Relaxed structures: P6/mmm YGa2(11-20) on Im-3m W(110)

3 cells of YGa2(11-20) on 12 of W(110), with [1-10-1] along [1-1-1]; the film is strained by −0.3% and −4.5% in the plane and +1.7% along its normal. The learned potential PET-MAD placed the film on the substrate, for up to three pairs of terminations. DFT then relaxed up to 6 Å on each side of the interface, with the rest of the substrate held and the rest of the film rigid, and the same atoms of each slab alone.

The interface (36 Ga, 72 W and 18 Y atoms), relaxed in r2SCAN+rVV10:
126
Lattice="-8.2069 0 0 -1.8238 -10.3168 0 0 0 38.4" pbc="T T F"
W -9.118 -9.024 7.069
W -6.382 -9.024 7.069
W -3.647 -9.024 7.069
W -7.294 -6.445 7.069
W -4.559 -6.445 7.069
W -1.823 -6.445 7.069
W -8.206 -3.866 7.069
W -5.47 -3.866 7.069
W -2.735 -3.866 7.069
W -6.382 -1.287 7.069
W -3.647 -1.287 7.069
W -0.911 -1.287 7.069
W -10.029 -10.315 9.22
W -7.294 -10.315 9.22
W -4.558 -10.315 9.22
W -8.206 -7.736 9.22
W -5.47 -7.736 9.22
W -2.734 -7.736 9.22
W -9.118 -5.157 9.22
W -6.382 -5.157 9.22
W -3.646 -5.157 9.22
W -7.294 -2.578 9.22
W -4.558 -2.578 9.22
W -1.823 -2.578 9.22
W -9.119 -9.027 11.448
W -6.383 -9.027 11.448
W -3.647 -9.027 11.448
W -7.295 -6.448 11.448
W -4.559 -6.448 11.448
W -1.824 -6.448 11.448
W -8.207 -3.869 11.448
W -5.471 -3.869 11.448
W -2.736 -3.869 11.448
W -6.383 -1.29 11.448
W -3.647 -1.29 11.448
W -0.912 -1.29 11.448
W -7.3 -10.302 13.685
W -4.564 -10.306 13.685
W -1.828 -10.31 13.693
W -8.21 -7.741 13.69
W -5.471 -7.738 13.692
W -2.735 -7.742 13.688
W -6.387 -5.164 13.669
W -3.646 -5.164 13.675
W -0.913 -5.167 13.674
W -7.294 -2.574 13.663
W -4.562 -2.572 13.668
W -1.822 -2.576 13.669
W -6.401 -9.005 15.949
W -3.658 -9.023 15.947
W -7.291 -6.45 15.918
W -4.561 -6.457 15.914
W -1.817 -6.461 15.92
W -8.209 -3.875 15.875
W -5.457 -3.858 15.873
W -2.732 -3.869 15.878
W -6.386 -1.271 15.904
W -3.656 -1.288 15.891
W -0.915 -1.28 15.9
W -9.137 -9.024 15.972
W -6.319 -5.123 18.048
W -7.307 -2.567 18.027
W -9.045 -5.099 18.108
W -3.571 -5.144 18.085
W -4.583 -2.624 18.108
W -1.833 -2.579 18.066
W -5.497 -0.062 18.122
W -2.792 -0.034 18.092
W -8.225 -7.701 18.226
W -5.49 -7.72 18.218
W -2.768 -7.699 18.16
W -0.046 -0.027 18.241
Ga -8.526 -3.175 20.243
Ga -4.091 -9.055 20.276
Ga -1.595 -8.766 20.325
Ga -6.996 -6.164 20.259
Ga -4.844 -4.479 20.259
Ga -6.246 -1.659 20.256
Y -1.803 -5.829 20.749
Y -3.209 -1.917 20.692
Y -7.021 -9.059 20.823
Ga -7.396 -6.732 22.642
Ga -3.574 -4.352 22.574
Ga -1.33 -3.334 22.564
Ga -5.437 -1.061 22.625
Ga -5.091 -10.146 22.682
Ga -9.452 -7.974 22.672
Y -6.547 -3.875 22.711
Y -0.288 -0.475 22.659
Y -4.348 -7.272 22.82
Y -1.328 -5.611 24.748
Ga -8.553 -2.746 24.737
Ga -4.263 -9.595 24.822
Y -7.325 -9.024 24.766
Ga -2.19 -8.507 24.791
Ga -6.454 -6.124 24.778
Ga -4.383 -4.971 24.775
Y -3.388 -2.141 24.785
Ga -6.474 -1.578 24.759
Ga -5.251 -10.184 26.892
Ga -9.476 -7.871 26.893
Y -4.321 -7.31 26.908
Ga -7.378 -6.745 26.892
Ga -3.396 -4.432 26.893
Y -6.449 -3.871 26.908
Ga -1.299 -3.306 26.892
Ga -5.524 -0.993 26.893
Y -0.37 -0.432 26.908
Y -7.361 -9.031 29.023
Y -1.282 -5.592 29.023
Y -3.41 -2.153 29.023
Ga -4.332 -9.611 29.063
Ga -2.193 -8.448 29.06
Ga -6.46 -6.173 29.063
Ga -4.32 -5.009 29.06
Ga -8.587 -2.734 29.063
Ga -6.448 -1.57 29.06
Y -4.323 -7.313 31.053
Y -6.45 -3.874 31.053
Y -0.371 -0.435 31.053
Ga -5.199 -10.194 31.362
Ga -9.537 -7.868 31.359
Ga -7.327 -6.755 31.362
Ga -3.458 -4.429 31.359
Ga -1.247 -3.316 31.362
Ga -5.586 -0.991 31.359

The strained slab of P6/mmm YGa2(11-20) alone (36 Ga and 18 Y atoms), relaxed in r2SCAN+rVV10:
54
Lattice="-8.2069 0 0 -1.8238 -10.3168 0 0 0 25.6" pbc="T T F"
Ga -4.689 -9.094 7.285
Ga -2.322 -8.409 7.33
Ga -6.212 -6.537 7.28
Ga -4.58 -4.615 7.283
Ga -8.467 -2.741 7.33
Ga -6.1 -2.06 7.285
Y -7.588 -9.155 7.557
Y -1.293 -5.575 7.558
Y -3.202 -1.998 7.556
Ga -7.399 -6.712 9.531
Ga -3.39 -4.44 9.533
Ga -5.237 -10.15 9.574
Ga -9.516 -7.9 9.575
Ga -1.274 -3.251 9.575
Ga -5.552 -1.002 9.575
Y -4.304 -7.249 9.746
Y -6.485 -3.903 9.747
Y -0.379 -0.417 9.701
Ga -4.328 -9.567 11.745
Y -7.391 -9.027 11.731
Ga -6.434 -6.176 11.734
Y -1.292 -5.575 11.738
Ga -4.356 -4.976 11.735
Y -3.399 -2.125 11.732
Ga -6.461 -1.584 11.746
Ga -2.223 -8.458 11.76
Ga -8.566 -2.693 11.76
Ga -5.259 -10.169 13.873
Ga -9.484 -7.857 13.874
Y -4.33 -7.296 13.89
Ga -7.387 -6.73 13.873
Ga -3.405 -4.418 13.874
Y -6.457 -3.857 13.89
Ga -1.308 -3.292 13.873
Ga -5.532 -0.979 13.874
Y -0.378 -0.418 13.89
Ga -4.34 -9.597 16.044
Y -7.37 -9.017 16.005
Ga -2.201 -8.434 16.041
Ga -6.468 -6.158 16.044
Y -1.29 -5.578 16.005
Ga -4.329 -4.995 16.041
Ga -8.596 -2.719 16.044
Y -3.418 -2.139 16.005
Ga -6.456 -1.556 16.041
Y -4.331 -7.299 18.034
Y -6.459 -3.86 18.034
Y -0.38 -0.421 18.034
Ga -5.207 -10.179 18.343
Ga -9.546 -7.854 18.34
Ga -7.335 -6.74 18.343
Ga -3.466 -4.415 18.34
Ga -1.256 -3.301 18.343
Ga -5.594 -0.976 18.34
